Relaxed crystal structures

GdAl (Pbcm), relaxed in r2SCAN:
{"group": "Pbcm", "cell": {"a": 5.93, "b": 11.575, "c": 5.637}, "sites": [["Gd", "4d", 0.1091, 0.1672, 0.25], ["Gd", "4d", 0.3442, 0.4811, 0.25], ["Al", "4c", 0.5875, 0.25, 0], ["Al", "4d", 0.1556, 0.9003, 0.25]]}

Gd2B5 (P21/c), relaxed in r2SCAN:
{"group": "P2_1/c", "cell": {"a": 7.125, "b": 7.163, "c": 7.178, "beta": 102.23}, "sites": [["Gd", "4e", 0.2683, 0.309, 0.8699], ["Gd", "4e", 0.2601, 0.6844, 0.2431], ["B", "4e", 0.1843, -0.0016, 0.0378], ["B", "4e", 0.4225, -0.007, 0.0702], ["B", "4e", -0.0004, 0.0901, 0.5902], ["B", "4e", 0.0029, 0.1728, 0.0396], ["B", "4e", 0.0028, 0.9614, 0.1735]]}

LaGd (P63/mmc), relaxed in r2SCAN:
{"group": "P6_3/mmc", "cell": {"a": 3.718, "c": 11.998}, "sites": [["La", "2a", 0, 0, 0], ["Gd", "2c", "1/3", "2/3", 0.25]]}

Gd2NH (R-3m), relaxed in r2SCAN:
{"group": "R-3m", "cell": {"a": 3.512, "c": 17.379}, "sites": [["Gd", "6c", 0, 0, 0.2547], ["N", "3a", 0, 0, 0], ["H", "3b", 0, 0, 0.5]]}

KGd2H2S2 (R-3m), relaxed in r2SCAN:
{"group": "R-3m", "cell": {"a": 3.962, "c": 31.259}, "sites": [["K", "3a", 0, 0, 0], ["Gd", "6c", 0, 0, 0.2147], ["S", "6c", 0, 0, 0.4033], ["H", "6c", 0, 0, 0.1425]]}

RbGd2H2S2 (R-3m), relaxed in r2SCAN:
{"group": "R-3m", "cell": {"a": 3.978, "c": 32.279}, "sites": [["Rb", "3a", 0, 0, 0], ["Gd", "6c", 0, 0, 0.2131], ["S", "6c", 0, 0, 0.4067], ["H", "6c", 0, 0, 0.1433]]}

RbGd2H2S2 (P63/mmc), relaxed in r2SCAN:
{"group": "P6_3/mmc", "cell": {"a": 3.978, "c": 21.506}, "sites": [["Rb", "2d", "1/3", "2/3", 0.75], ["Gd", "4f", "1/3", "2/3", 0.0695], ["S", "4e", 0, 0, 0.14], ["H", "4f", "1/3", "2/3", 0.9647]]}

RbGd2H2O2 (P63/mmc), relaxed in r2SCAN:
{"group": "P6_3/mmc", "cell": {"a": 3.606, "c": 19.054}, "sites": [["Rb", "2d", "1/3", "2/3", 0.75], ["Gd", "4f", "1/3", "2/3", 0.0817], ["O", "4e", 0, 0, 0.1408], ["H", "4f", "1/3", "2/3", 0.9642]]}

KGd2H2S2 (P63/mmc), relaxed in r2SCAN:
{"group": "P6_3/mmc", "cell": {"a": 3.96, "c": 20.881}, "sites": [["K", "2d", "1/3", "2/3", 0.75], ["Gd", "4f", "1/3", "2/3", 0.0718], ["S", "4e", 0, 0, 0.1448], ["H", "4f", "1/3", "2/3", 0.9637]]}

KGd2H2Se2 (P63/mmc), relaxed in r2SCAN:
{"group": "P6_3/mmc", "cell": {"a": 4.053, "c": 21.607}, "sites": [["K", "2d", "1/3", "2/3", 0.75], ["Gd", "4f", "1/3", "2/3", 0.0686], ["Se", "4e", 0, 0, 0.1446], ["H", "4f", "1/3", "2/3", 0.9643]]}

KGd2H2S2 (R-3m), relaxed in r2SCAN:
{"group": "R-3m", "cell": {"a": 3.959, "c": 62.677}, "sites": [["Gd", "3a", 0, 0, 0], ["Gd", "3b", 0, 0, 0.5], ["Gd", "6c", 0, 0, 0.2856], ["H", "6c", 0, 0, 0.3221], ["H", "6c", 0, 0, 0.0361], ["S", "6c", 0, 0, 0.4055], ["S", "6c", 0, 0, 0.1914], ["K", "6c", 0, 0, 0.1071]]}

KGd2H2S2 (I4/mmm), relaxed in r2SCAN:
{"group": "I4/mmm", "cell": {"a": 3.603, "c": 20.065}, "sites": [["K", "2a", 0, 0, 0], ["Gd", "4e", 0, 0, 0.1769], ["S", "4e", 0, 0, 0.3875], ["H", "4d", 0, 0.5, 0.25]]}
